Relaxed point defects in ThHf2O6 (P-31m)

Each is one defect in a periodic cell, named by the atoms that it adds and removes. Nearby atoms may have rearranged, and its site needn't be the most stable one. Unless it was free, the lattice is the bulk crystal's, which may come from another functional.

Th in place of one O atom (Hf16O47Th9, charge +1, atomic moments summing to 0.7 μB), loosely relaxed in r2SCAN:
72
Lattice="0 0 -9.8992 -5.4429 -9.4273 0 -10.8858 0 0" pbc="T T T"
Th -8.163 -4.783 -9.886
Th -2.703 -4.54 -9.873
Th -5.19 -0.123 -9.889
Th -13.71 -7.992 -9.791
O -9.094 -3.025 -8.58
O -11.914 -1.813 -8.552
O -6.416 -7.756 -8.526
O -9.111 -6.421 -8.511
O -11.657 -4.755 -8.529
O -6.221 -4.756 -8.529
O -3.7 -3.004 -8.519
O -6.321 -1.664 -8.539
O -3.363 -0.037 -8.536
O -11.85 -7.798 -8.395
O -14.432 -6.289 -8.283
Hf -8.145 -1.528 -7.52
Hf -8.142 -7.847 -7.361
Hf -10.866 -6.316 -7.389
Hf -5.423 -6.314 -7.408
Hf -10.82 -3.183 -7.441
Hf -5.47 -3.184 -7.406
Hf -2.703 -1.617 -7.346
Hf -13.598 -7.844 -6.847
O -7.204 -3.019 -6.351
O -9.903 -1.627 -6.428
O -9.907 -7.825 -6.31
O -7.187 -6.381 -6.295
O -10.008 -4.712 -6.342
O -4.681 -4.721 -6.28
O -12.558 -3.028 -6.275
O -4.439 -1.755 -6.273
O -1.929 -0.029 -6.288
O -4.572 -7.774 -6.155
O -12.516 -6.273 -6.15
O -7.363 -0.113 -6.173
Th -8.134 -4.673 -4.963
Th -2.734 -4.614 -4.944
Th -10.941 -0.112 -4.941
Th -5.39 -0.115 -4.94
O -11.776 -7.747 -3.72
O -3.727 -6.369 -3.695
O -8.947 -0.095 -3.683
O -6.443 -7.824 -3.587
O -9.149 -6.34 -3.6
O -6.249 -4.768 -3.565
O -11.716 -4.67 -3.551
O -9.142 -3.04 -3.575
O -3.741 -3.045 -3.577
O -6.401 -1.759 -3.566
O -1.005 -1.711 -3.574
O -3.514 -0.023 -3.62
Hf -13.577 -7.876 -2.851
Hf -8.22 -7.822 -2.545
Hf -5.453 -6.353 -2.501
Hf -10.912 -6.263 -2.498
Hf -8.155 -1.597 -2.459
Hf -2.763 -1.6 -2.53
Hf -5.484 -3.23 -2.439
Hf -10.863 -3.141 -2.444
O -15.415 -7.903 -1.498
O -12.716 -6.398 -1.49
O -7.237 -0.002 -1.5
O -7.62 -9.425 -1.351
O -9.974 -7.756 -1.396
O -7.209 -6.432 -1.386
O -4.631 -4.803 -1.362
O -10.101 -4.725 -1.357
O -7.232 -3.098 -1.351
O -9.936 -1.614 -1.381
O -1.724 -2.933 -1.319
O -4.455 -1.796 -1.332
Th -0.374 -0.135 -0.02

Th in place of one O atom (Hf16O47Th9, charge +5, atomic moments summing to 0.5 μB), loosely relaxed in r2SCAN:
72
Lattice="0 0 -9.8992 -5.4429 -9.4273 0 -10.8858 0 0" pbc="T T T"
Th -8.186 -4.751 -9.898
Th -13.764 -8.156 -9.817
O -9.114 -6.513 -8.579
O -6.204 -4.755 -8.574
O -3.679 -2.944 -8.585
O -3.105 -0.087 -8.618
O -6.262 -7.878 -8.518
O -11.678 -4.766 -8.516
O -9.06 -3.027 -8.517
O -11.89 -1.884 -8.512
O -6.376 -1.551 -8.53
O -11.999 -7.836 -8.411
O -14.424 -6.508 -8.411
Hf -10.812 -6.331 -7.456
Hf -5.424 -3.168 -7.511
Hf -8.089 -7.872 -7.378
Hf -5.421 -6.297 -7.443
Hf -10.794 -3.217 -7.392
Hf -8.09 -1.647 -7.335
Hf -2.662 -1.64 -7.255
Hf -13.521 -7.746 -6.781
O -9.911 -7.907 -6.429
O -9.982 -4.795 -6.36
O -4.589 -4.706 -6.414
O -9.902 -1.638 -6.382
O -7.157 -6.391 -6.342
O -7.139 -3.046 -6.322
O -4.444 -1.75 -6.317
O -4.5 -7.724 -6.173
O -12.53 -3.047 -6.227
O -7.388 -0.053 -6.174
O -1.942 -0.032 -6.246
O -12.473 -6.271 -6.117
Th -5.38 -0.121 -4.954
Th -8.131 -4.715 -4.927
Th -2.763 -4.592 -4.921
Th -0.055 -0.062 -4.937
O -8.952 -9.391 -3.678
O -11.801 -7.704 -3.722
O -3.752 -6.385 -3.72
O -8.923 -0.083 -3.72
O -9.224 -6.283 -3.553
O -6.248 -4.787 -3.553
O -3.786 -3.002 -3.631
O -6.411 -1.724 -3.55
O -1 -1.67 -3.573
O -6.44 -7.826 -3.523
O -9.162 -3.048 -3.547
O -11.88 -4.642 -3.372
Hf -13.597 -7.865 -2.957
Hf -2.8 -1.564 -2.652
Hf -8.251 -7.762 -2.566
Hf -8.164 -1.602 -2.47
Hf -5.457 -6.334 -2.447
Hf -10.961 -6.246 -2.424
Hf -5.506 -3.222 -2.447
Hf -10.87 -3.097 -2.428
O -12.745 -9.369 -1.478
O -15.313 -7.886 -1.485
O -10.017 -7.748 -1.385
O -7.206 -6.44 -1.357
O -4.557 -4.772 -1.377
O -7.244 -3.082 -1.356
O -4.454 -1.809 -1.362
O -7.861 -9.404 -1.338
O -12.805 -6.543 -1.336
O -10.204 -4.696 -1.292
O -9.939 -1.542 -1.333
O -1.695 -2.701 -1.243
Th -0.693 -0.3 -0.075
Th -2.627 -4.413 -0.043
Th -4.953 -0.14 -0.016

Th in place of one O atom (Hf16O47Th9, charge -1, atomic moments summing to 0.7 μB), loosely relaxed in r2SCAN:
72
Lattice="0 0 -9.8992 -5.4429 -9.4273 0 -10.8858 0 0" pbc="T T T"
Th -8.173 -4.787 -9.873
Th -2.735 -4.641 -9.872
Th -13.701 -9.424 -9.835
Th -6.011 -9.422 -9.788
O -11.966 -7.902 -8.614
O -6.517 -1.518 -8.617
O -8.593 -9.424 -8.548
O -6.444 -7.615 -8.46
O -9.142 -6.5 -8.531
O -11.699 -4.804 -8.543
O -6.253 -4.622 -8.543
O -9.112 -3.19 -8.453
O -3.701 -2.917 -8.536
O -11.884 -1.805 -8.46
O -3.669 -6.236 -8.449
Hf -10.951 -6.442 -7.496
Hf -5.508 -2.984 -7.495
Hf -5.425 -6.141 -7.381
Hf -10.869 -3.284 -7.386
Hf -13.72 -7.895 -7.339
Hf -8.137 -7.815 -7.264
Hf -2.694 -1.607 -7.267
Hf -8.277 -1.53 -7.347
O -9.975 -7.891 -6.35
O -12.61 -6.426 -6.307
O -7.22 -6.293 -6.26
O -10.105 -4.875 -6.333
O -4.662 -4.549 -6.33
O -12.664 -3.131 -6.263
O -7.173 -3.006 -6.314
O -4.53 -1.538 -6.348
O -7.283 -9.426 -6.234
O -4.512 -7.552 -6.179
O -9.951 -1.882 -6.18
O -7.512 -0.002 -6.125
Th -13.601 -4.842 -4.953
Th -8.163 -4.582 -4.953
Th -10.74 -0.004 -4.988
Th -5.6 0 -4.86
O -11.835 -7.477 -3.732
O -6.394 -1.952 -3.736
O -14.308 -9.425 -3.575
O -14.593 -6.436 -3.555
O -9.119 -6.283 -3.625
O -3.679 -3.145 -3.628
O -9.155 -2.986 -3.559
O -3.609 -0.002 -3.638
O -6.369 -7.905 -3.511
O -6.259 -4.91 -3.531
O -11.698 -4.517 -3.53
O -0.927 -1.523 -3.509
Hf -8.219 -7.803 -2.619
Hf -2.776 -1.629 -2.619
Hf -13.483 -7.845 -2.514
Hf -10.904 -6.111 -2.522
Hf -5.464 -3.317 -2.524
Hf -8.041 -1.581 -2.516
Hf -5.385 -6.461 -2.364
Hf -10.826 -2.966 -2.359
O -6.67 -0.003 -1.91
O -9.903 -7.578 -1.421
O -12.637 -6.292 -1.389
O -7.196 -3.132 -1.388
O -4.46 -1.854 -1.422
O -7.2 -6.523 -1.333
O -4.633 -4.825 -1.339
O -10.07 -4.603 -1.339
O -1.759 -2.915 -1.336
O -2.377 -0.003 -1.329
O -15.302 -7.908 -1.228
O -9.857 -1.518 -1.23
Th -4.958 -0.002 -0.179

Th in place of one O atom (Hf16O47Th9, charge -3, atomic moments summing to 0.8 μB), loosely relaxed in r2SCAN:
72
Lattice="0 0 -9.8992 -5.4429 -9.4273 0 -10.8858 0 0" pbc="T T T"
Th -8.177 -4.793 -9.879
Th -2.734 -4.635 -9.88
Th -13.722 -9.424 -9.843
Th -5.961 -9.425 -9.785
O -11.936 -7.894 -8.613
O -6.49 -1.528 -8.615
O -8.606 -9.425 -8.531
O -6.456 -7.595 -8.469
O -9.152 -6.509 -8.522
O -11.698 -4.811 -8.535
O -6.256 -4.615 -8.537
O -3.712 -2.912 -8.524
O -11.895 -1.828 -8.468
O -3.668 -6.168 -8.449
O -9.113 -3.252 -8.449
Hf -10.965 -6.448 -7.474
Hf -5.524 -2.981 -7.474
Hf -13.72 -7.947 -7.405
Hf -5.414 -6.138 -7.388
Hf -10.858 -3.287 -7.388
Hf -8.276 -1.479 -7.41
Hf -8.134 -7.811 -7.262
Hf -2.694 -1.613 -7.263
O -9.961 -7.883 -6.331
O -12.616 -6.434 -6.296
O -7.222 -6.284 -6.261
O -10.115 -4.876 -6.314
O -4.676 -4.552 -6.309
O -12.669 -3.143 -6.263
O -7.177 -2.997 -6.298
O -4.517 -1.546 -6.329
O -4.506 -7.546 -6.198
O -9.944 -1.889 -6.193
O -1.824 0.001 -6.246
O -7.469 -0.001 -6.131
Th -13.611 -4.87 -4.951
Th -8.171 -4.555 -4.952
Th -10.701 -0.004 -5.011
Th -5.632 0 -4.854
O -14.282 -9.426 -3.673
O -11.829 -7.513 -3.693
O -6.385 -1.912 -3.694
O -9.117 -6.278 -3.624
O -6.249 -4.889 -3.561
O -11.692 -4.535 -3.558
O -3.678 -3.15 -3.625
O -3.613 -0.001 -3.63
O -6.385 -7.887 -3.547
O -14.584 -6.439 -3.54
O -9.144 -2.986 -3.543
O -0.942 -1.539 -3.544
Hf -8.216 -7.804 -2.62
Hf -2.776 -1.627 -2.621
Hf -10.925 -6.124 -2.515
Hf -5.486 -3.303 -2.513
Hf -13.509 -7.914 -2.442
Hf -5.385 -6.455 -2.394
Hf -10.827 -2.971 -2.392
Hf -8.066 -1.513 -2.446
O -6.615 -0.001 -1.837
O -9.891 -7.568 -1.409
O -7.202 -6.51 -1.353
O -12.643 -6.236 -1.396
O -7.201 -3.19 -1.387
O -1.76 -2.923 -1.355
O -4.447 -1.861 -1.408
O -4.639 -4.824 -1.346
O -10.084 -4.603 -1.343
O -2.339 -0.002 -1.335
O -15.351 -7.896 -1.243
O -9.906 -1.529 -1.244
Th -4.971 -0.001 -0.156

Th in place of one O atom (Hf16O47Th9, charge -5, atomic moments summing to 0.7 μB), loosely relaxed in r2SCAN:
72
Lattice="0 0 -9.8992 -5.4429 -9.4273 0 -10.8858 0 0" pbc="T T T"
Th -8.183 -4.79 -9.876
Th -2.733 -4.639 -9.882
Th -13.707 -9.412 -9.845
Th -5.931 -9.426 -9.767
O -11.943 -7.912 -8.603
O -6.502 -1.523 -8.615
O -8.617 -9.426 -8.535
O -6.474 -7.56 -8.496
O -9.185 -6.523 -8.53
O -3.658 -6.145 -8.457
O -11.71 -4.841 -8.53
O -6.266 -4.586 -8.547
O -9.124 -3.271 -8.456
O -3.732 -2.893 -8.54
O -11.893 -1.847 -8.474
Hf -11.004 -6.488 -7.464
Hf -5.551 -2.956 -7.473
Hf -5.402 -6.13 -7.418
Hf -10.854 -3.313 -7.392
Hf -8.325 -1.45 -7.353
Hf -13.787 -7.991 -7.338
Hf -8.14 -7.799 -7.269
Hf -2.697 -1.613 -7.276
O -7.26 -9.421 -6.278
O -9.941 -7.872 -6.315
O -12.637 -6.426 -6.273
O -7.245 -6.259 -6.29
O -10.119 -4.9 -6.316
O -4.681 -4.532 -6.328
O -12.686 -3.159 -6.282
O -7.182 -3.005 -6.282
O -4.492 -1.564 -6.314
O -7.236 -0.018 -6.215
O -4.568 -7.463 -6.148
O -9.961 -1.982 -6.142
Th -10.665 -0.008 -5.062
Th -13.64 -4.869 -4.957
Th -8.184 -4.552 -4.957
Th -5.61 -0.006 -4.809
O -14.238 -9.42 -3.763
O -11.822 -7.506 -3.682
O -6.38 -1.921 -3.68
O -6.396 -7.859 -3.561
O -9.111 -6.276 -3.615
O -6.241 -4.878 -3.573
O -11.691 -4.541 -3.568
O -3.678 -3.15 -3.609
O -0.957 -1.571 -3.563
O -3.567 -0.002 -3.625
O -14.572 -6.416 -3.528
O -9.132 -3.01 -3.528
Hf -8.202 -7.798 -2.607
Hf -2.763 -1.632 -2.607
Hf -10.936 -6.128 -2.506
Hf -5.506 -3.297 -2.491
Hf -13.52 -7.958 -2.431
Hf -5.381 -6.453 -2.416
Hf -10.821 -2.972 -2.417
Hf -8.081 -1.466 -2.433
O -6.58 0 -1.845
O -9.887 -7.569 -1.405
O -7.192 -6.5 -1.352
O -12.639 -6.205 -1.39
O -7.202 -3.22 -1.371
O -4.442 -1.859 -1.401
O -15.367 -7.89 -1.26
O -4.642 -4.827 -1.341
O -10.093 -4.6 -1.337
O -1.747 -2.924 -1.347
O -9.923 -1.523 -1.265
O -2.299 0 -1.339
Th -5.02 0.001 -0.123

Hf in place of one O atom (Hf17O47Th8, charge +2), loosely relaxed in r2SCAN:
72
Lattice="0 0 -9.8992 -5.4429 -9.4273 0 -10.8858 0 0" pbc="T T T"
Th -8.174 -4.766 -9.896
Th -2.696 -4.497 -9.898
Th -5.156 -0.127 -9.892
Hf -13.671 -7.994 -9.791
O -11.91 -7.793 -8.587
O -9.114 -3.027 -8.579
O -6.392 -7.791 -8.531
O -14.489 -6.466 -8.549
O -9.105 -6.435 -8.541
O -11.676 -4.739 -8.549
O -6.226 -4.733 -8.546
O -3.696 -2.984 -8.524
O -11.9 -1.793 -8.532
O -6.35 -1.648 -8.546
O -3.342 -0.042 -8.533
Hf -10.878 -6.328 -7.478
Hf -5.44 -6.304 -7.467
Hf -8.148 -1.568 -7.509
Hf -8.14 -7.858 -7.374
Hf -10.835 -3.189 -7.426
Hf -5.453 -3.165 -7.427
Hf -2.695 -1.605 -7.314
Hf -13.606 -7.831 -7.046
O -9.954 -7.842 -6.381
O -10.021 -4.757 -6.368
O -4.602 -4.742 -6.379
O -7.21 -3.018 -6.357
O -9.903 -1.629 -6.417
O -7.173 -6.373 -6.326
O -12.554 -6.305 -6.254
O -12.575 -3.057 -6.273
O -4.467 -1.721 -6.284
O -7.391 -0.064 -6.265
O -1.919 -0.013 -6.268
O -4.537 -7.75 -6.228
Th -8.156 -4.696 -4.955
Th -2.732 -4.674 -4.938
Th -10.893 -0.068 -4.942
Th -5.435 -0.064 -4.94
O -11.826 -7.752 -3.638
O -3.714 -6.381 -3.623
O -9.172 -6.348 -3.574
O -3.744 -3.049 -3.615
O -11.867 -1.711 -3.609
O -8.951 -0.064 -3.598
O -3.526 -0.001 -3.639
O -6.378 -7.836 -3.519
O -6.25 -4.778 -3.55
O -11.755 -4.727 -3.503
O -9.113 -3.036 -3.549
O -6.415 -1.672 -3.51
Hf -13.606 -7.872 -2.681
Hf -2.755 -1.591 -2.583
Hf -8.2 -7.83 -2.537
Hf -10.869 -3.155 -2.475
Hf -5.481 -3.203 -2.463
Hf -10.918 -6.296 -2.434
Hf -5.439 -6.333 -2.431
Hf -8.167 -1.583 -2.392
O -9.946 -7.779 -1.378
O -7.212 -6.427 -1.368
O -4.618 -4.753 -1.354
O -1.734 -2.941 -1.357
O -4.437 -1.78 -1.364
O -9.971 -1.644 -1.367
O -2.13 -0.015 -1.378
O -12.772 -9.379 -1.284
O -15.315 -7.817 -1.284
O -12.722 -6.482 -1.269
O -10.118 -4.726 -1.348
O -7.215 -3.082 -1.339
Th -0.333 -0.153 -0.031

Hf in place of one O atom (Hf17O47Th8, charge +4), loosely relaxed in r2SCAN:
72
Lattice="0 0 -9.8992 -5.4429 -9.4273 0 -10.8858 0 0" pbc="T T T"
Hf -12.823 -9.39 -9.376
O -9.129 -6.567 -8.583
O -11.678 -4.799 -8.573
O -6.228 -4.615 -8.578
O -3.691 -2.814 -8.607
O -8.39 -9.415 -8.526
O -12.019 -7.85 -8.518
O -6.348 -7.694 -8.497
O -9.071 -3.061 -8.463
O -11.783 -1.708 -8.498
O -6.549 -1.51 -8.55
O -14.52 -6.363 -8.444
Hf -10.831 -6.353 -7.475
Hf -5.452 -6.163 -7.482
Hf -10.889 -3.249 -7.495
Hf -5.385 -3.063 -7.486
Hf -8.067 -7.816 -7.253
Hf -2.615 -1.592 -7.257
Hf -13.698 -7.682 -7.086
Hf -8.252 -1.729 -7.122
O -9.934 -7.868 -6.385
O -10.041 -4.818 -6.403
O -4.586 -4.585 -6.414
O -4.483 -1.555 -6.388
O -12.973 -9.424 -6.299
O -7.173 -6.283 -6.305
O -12.611 -3.129 -6.314
O -7.346 -9.42 -6.164
O -4.577 -7.656 -6.235
O -12.544 -6.384 -6.212
O -7.101 -3.024 -6.238
O -10.002 -1.763 -6.248
Th -8.208 -4.7 -4.92
Th -2.745 -4.719 -4.918
Th -10.862 -0.008 -4.897
Th -5.519 -0.004 -4.943
O -9.223 -6.368 -3.674
O -3.793 -3.06 -3.696
O -11.894 -7.756 -3.574
O -6.416 -7.808 -3.567
O -3.757 -6.401 -3.597
O -6.3 -4.777 -3.562
O -11.735 -4.673 -3.551
O -9.205 -3.027 -3.592
O -6.459 -1.682 -3.573
O -0.976 -1.654 -3.581
O -8.925 -0.005 -3.633
O -3.606 -0.007 -3.635
Hf -8.221 -7.787 -2.685
Hf -2.775 -1.656 -2.7
Hf -13.674 -7.823 -2.548
Hf -10.975 -6.25 -2.48
Hf -5.543 -3.198 -2.497
Hf -8.237 -1.611 -2.53
Hf -5.48 -6.316 -2.414
Hf -10.921 -3.129 -2.404
O -9.896 -7.675 -1.429
O -7.262 -6.454 -1.39
O -12.718 -6.383 -1.368
O -10.12 -4.709 -1.36
O -4.679 -4.735 -1.37
O -7.277 -3.066 -1.38
O -1.83 -3.003 -1.401
O -4.446 -1.801 -1.444
O -7.467 -0.003 -1.398
O -4.536 -7.842 -1.347
O -9.992 -1.588 -1.349
O -2.298 -0.019 -1.328
Th -4.386 -0.042 -0.182
Th -5.744 -9.416 -0.035
Th -8.195 -4.76 -0.014
Th -2.76 -4.677 -0.014

Hf in place of one O atom (Hf17O47Th8, charge +6), loosely relaxed in r2SCAN:
72
Lattice="0 0 -9.8992 -5.4429 -9.4273 0 -10.8858 0 0" pbc="T T T"
Th -13.572 -4.722 -9.886
Th -8.119 -4.748 -9.884
O -7.217 -1.214 -8.968
O -12.497 -8.076 -8.909
O -3.119 -0.022 -8.62
O -6.397 -7.792 -8.495
O -9.104 -6.459 -8.53
O -11.653 -4.741 -8.484
O -6.19 -4.717 -8.478
O -3.646 -3.03 -8.502
O -11.841 -1.688 -8.494
O -14.529 -6.346 -8.433
O -9.066 -3.182 -8.412
Hf -5.423 -6.365 -7.437
Hf -10.72 -6.147 -7.355
Hf -10.854 -3.117 -7.44
Hf -8.14 -7.861 -7.285
Hf -5.259 -3.345 -7.318
Hf -2.689 -1.596 -7.288
Hf -13.504 -7.682 -7.185
Hf -8.08 -1.757 -7.239
O -10.023 -7.893 -6.479
O -4.565 -1.585 -6.466
O -15.341 -7.869 -6.393
O -9.897 -1.586 -6.418
O -7.402 -0.013 -6.387
O -12.486 -6.346 -6.253
O -10.029 -4.706 -6.255
O -7.034 -3.073 -6.277
O -7.167 -6.409 -6.248
O -4.561 -4.788 -6.246
O -12.585 -3.024 -6.232
O -1.942 -0.013 -6.21
Th -5.491 -0.021 -4.971
Th -13.503 -4.688 -4.856
Th -8.075 -4.713 -4.867
Th -10.861 -0.025 -4.915
O -14.264 -9.424 -3.694
O -11.79 -7.574 -3.722
O -6.376 -1.823 -3.665
O -3.57 -0.003 -3.694
O -3.779 -6.406 -3.639
O -9.141 -6.29 -3.6
O -3.719 -3.122 -3.594
O -9.221 -2.968 -3.581
O -6.355 -7.924 -3.412
O -6.264 -4.917 -3.441
O -11.69 -4.486 -3.432
O -0.924 -1.499 -3.377
Hf -13.527 -7.75 -2.773
Hf -8.096 -1.638 -2.67
Hf -8.244 -7.81 -2.637
Hf -2.824 -1.617 -2.614
Hf -10.899 -6.14 -2.435
Hf -5.475 -3.285 -2.424
Hf -5.421 -6.414 -2.308
Hf -10.881 -3.025 -2.299
O -12.55 -9.371 -1.571
O -12.689 -6.318 -1.482
O -9.979 -7.655 -1.406
O -7.252 -3.105 -1.442
O -4.551 -1.758 -1.386
O -8.022 -9.42 -1.318
O -7.165 -6.636 -1.256
O -4.644 -4.803 -1.291
O -10.082 -4.621 -1.286
O -15.062 -7.956 -1.178
O -1.726 -2.774 -1.224
O -9.619 -1.312 -1.088
Th -10.384 -9.404 -0.102
Hf -13.773 -9.289 -0.122
Th -0.845 -0.041 -0.072

Hf in place of one O atom (Hf17O47Th8, charge -2), loosely relaxed in r2SCAN:
72
Lattice="0 0 -9.8992 -5.4429 -9.4273 0 -10.8858 0 0" pbc="T T T"
Th -8.177 -4.833 -9.88
Th -2.732 -4.596 -9.879
Th -5.996 -9.425 -9.81
O -11.932 -7.917 -8.685
O -6.49 -1.505 -8.687
O -8.609 -9.425 -8.503
O -6.457 -7.604 -8.462
O -9.15 -6.529 -8.517
O -3.683 -6.157 -8.469
O -11.698 -4.807 -8.542
O -6.256 -4.62 -8.546
O -9.128 -3.266 -8.471
O -3.709 -2.894 -8.52
O -11.896 -1.818 -8.46
Hf -13.726 -7.913 -7.526
Hf -10.961 -6.445 -7.485
Hf -5.519 -2.983 -7.489
Hf -8.284 -1.513 -7.534
Hf -5.422 -6.136 -7.393
Hf -10.866 -3.289 -7.393
Hf -8.122 -7.822 -7.234
Hf -2.682 -1.603 -7.236
O -9.977 -7.89 -6.341
O -4.518 -7.643 -6.297
O -12.621 -6.456 -6.334
O -7.218 -6.271 -6.253
O -10.108 -4.871 -6.319
O -4.671 -4.556 -6.316
O -12.665 -3.156 -6.254
O -7.183 -2.977 -6.342
O -9.956 -1.792 -6.29
O -4.535 -1.539 -6.34
O -7.545 -0.003 -6.24
O -1.801 0.001 -6.217
Th -13.594 -4.886 -4.946
Th -8.15 -4.538 -4.946
Th -10.658 -0.004 -4.945
Th -5.698 -0.001 -4.919
O -3.659 -0.001 -3.659
O -11.82 -7.552 -3.646
O -9.109 -6.254 -3.63
O -3.668 -3.173 -3.628
O -6.378 -1.876 -3.648
O -14.226 -9.425 -3.539
O -6.37 -7.905 -3.534
O -14.583 -6.475 -3.533
O -6.247 -4.905 -3.545
O -11.691 -4.52 -3.546
O -9.143 -2.951 -3.534
O -0.929 -1.521 -3.531
Hf -8.234 -7.816 -2.643
Hf -2.795 -1.612 -2.641
Hf -10.904 -6.111 -2.522
Hf -5.465 -3.315 -2.517
Hf -13.491 -7.87 -2.35
Hf -5.378 -6.481 -2.364
Hf -10.822 -2.946 -2.362
Hf -8.049 -1.556 -2.352
O -6.721 -0.003 -1.642
O -9.897 -7.574 -1.416
O -12.631 -6.212 -1.388
O -7.19 -3.214 -1.384
O -4.454 -1.852 -1.414
O -2.37 0 -1.366
O -7.199 -6.541 -1.349
O -4.627 -4.838 -1.346
O -10.075 -4.589 -1.343
O -1.758 -2.891 -1.349
O -15.326 -7.961 -1.195
O -9.882 -1.463 -1.199
Th -10.415 -9.425 -0.11
Hf -13.715 -9.425 -0.001

Hf in place of one O atom (Hf17O47Th8, charge -4, atomic moments summing to 1.4 μB), loosely relaxed in r2SCAN:
72
Lattice="0 0 -9.8992 -5.4429 -9.4273 0 -10.8858 0 0" pbc="T T T"
Hf -13.24 -9.299 -9.543
O -6.239 -4.611 -8.59
O -6.399 -1.448 -8.579
O -11.868 -7.892 -8.484
O -6.392 -7.649 -8.489
O -9.11 -6.501 -8.518
O -11.668 -4.824 -8.55
O -3.667 -2.934 -8.549
O -11.847 -1.794 -8.507
O -3.224 0 -8.47
O -3.625 -6.175 -8.395
O -9.085 -3.262 -8.431
Hf -5.442 -6.143 -7.46
Hf -5.5 -2.968 -7.496
Hf -10.91 -6.441 -7.418
Hf -10.869 -3.272 -7.449
Hf -8.245 -1.519 -7.412
Hf -8.072 -7.838 -7.295
Hf -2.638 -1.606 -7.314
Hf -13.68 -7.822 -7.234
O -9.9 -7.862 -6.304
O -4.571 -7.628 -6.251
O -7.196 -6.273 -6.299
O -10.078 -4.813 -6.317
O -4.688 -4.576 -6.338
O -12.645 -3.151 -6.297
O -7.135 -3.018 -6.309
O -9.995 -1.758 -6.314
O -4.474 -1.586 -6.336
O -12.531 -6.362 -6.201
O -1.81 -0.012 -6.238
O -7.56 -0.005 -6.06
Th -2.815 -4.792 -4.961
Th -8.191 -4.583 -4.975
Th -10.727 -0.015 -4.941
Th -5.616 -0.04 -4.878
O -6.417 -7.791 -3.65
O -9.177 -6.354 -3.683
O -11.747 -4.727 -3.666
O -3.761 -3.043 -3.672
O -0.994 -1.647 -3.664
O -14.565 -6.417 -3.556
O -6.265 -4.711 -3.647
O -9.151 -3.007 -3.579
O -6.492 -1.751 -3.589
O -3.634 -0.001 -3.611
O -11.905 -7.762 -3.546
O -8.997 -0.021 -3.453
Hf -8.18 -7.818 -2.609
Hf -10.964 -6.281 -2.563
Hf -10.897 -3.162 -2.575
Hf -2.744 -1.598 -2.593
Hf -5.422 -6.282 -2.549
Hf -5.529 -3.15 -2.514
Hf -13.653 -7.961 -2.194
Hf -8.249 -1.51 -2.195
O -6.764 -0.122 -1.558
O -7.259 -6.359 -1.479
O -1.828 -3.082 -1.484
O -7.612 -9.424 -1.404
O -4.708 -7.683 -1.35
O -9.861 -7.593 -1.403
O -12.661 -6.262 -1.371
O -10.122 -4.707 -1.434
O -4.661 -4.728 -1.411
O -10.186 -1.767 -1.366
O -4.41 -1.829 -1.385
O -7.243 -3.165 -1.344
Th -10.331 -9.416 -0.11
Th -8.227 -4.808 -0.02
Th -2.745 -4.648 -0.012
Th -10.826 -0.026 -0.008

Hf in place of one O atom (Hf17O47Th8, charge +3, atomic moments summing to 0.8 μB), loosely relaxed in r2SCAN:
72
Lattice="0 0 -9.8992 -5.4429 -9.4273 0 -10.8858 0 0" pbc="T T T"
Th -8.168 -4.762 -9.894
Th -5.143 -0.13 -9.89
Hf -13.684 -8.006 -9.796
O -11.945 -7.799 -8.594
O -14.477 -6.52 -8.554
O -9.123 -6.44 -8.553
O -6.209 -4.742 -8.553
O -9.101 -3.018 -8.576
O -6.394 -7.795 -8.527
O -11.69 -4.732 -8.55
O -3.697 -2.978 -8.538
O -11.899 -1.791 -8.54
O -6.347 -1.638 -8.536
O -3.339 -0.038 -8.54
Hf -10.885 -6.32 -7.483
Hf -5.442 -6.311 -7.463
Hf -8.128 -1.59 -7.474
Hf -8.148 -7.85 -7.38
Hf -10.832 -3.183 -7.436
Hf -5.443 -3.171 -7.432
Hf -2.691 -1.602 -7.321
Hf -13.594 -7.849 -6.957
O -9.966 -7.843 -6.393
O -10.028 -4.76 -6.377
O -4.585 -4.748 -6.393
O -9.902 -1.627 -6.415
O -7.175 -6.37 -6.331
O -12.566 -3.042 -6.276
O -7.199 -3.03 -6.347
O -4.454 -1.735 -6.285
O -1.938 -0.008 -6.268
O -4.536 -7.758 -6.219
O -12.555 -6.302 -6.244
O -7.376 -0.076 -6.224
Th -8.164 -4.707 -4.949
Th -2.722 -4.639 -4.946
Th -10.927 -0.081 -4.94
Th -5.396 -0.081 -4.941
O -3.722 -6.377 -3.653
O -8.945 -9.425 -3.639
O -11.821 -7.753 -3.638
O -9.174 -6.348 -3.559
O -3.751 -3.037 -3.62
O -11.872 -1.727 -3.611
O -8.949 -0.058 -3.611
O -6.372 -7.834 -3.512
O -6.255 -4.77 -3.549
O -11.761 -4.735 -3.489
O -9.114 -3.039 -3.542
O -6.412 -1.646 -3.491
Hf -13.611 -7.853 -2.789
Hf -2.753 -1.592 -2.581
Hf -8.192 -7.828 -2.528
Hf -10.872 -3.16 -2.47
Hf -5.484 -3.193 -2.466
Hf -10.909 -6.296 -2.417
Hf -5.445 -6.315 -2.434
Hf -8.178 -1.59 -2.394
O -9.946 -7.792 -1.378
O -7.194 -6.431 -1.357
O -4.612 -4.744 -1.364
O -4.436 -1.781 -1.358
O -9.972 -1.641 -1.367
O -2.14 -0.017 -1.371
O -12.832 -9.344 -1.264
O -15.263 -7.799 -1.318
O -12.75 -6.516 -1.281
O -10.134 -4.731 -1.33
O -7.215 -3.065 -1.332
O -1.734 -2.939 -1.35
Th -2.697 -4.488 -0.011
Th -0.345 -0.146 -0.041
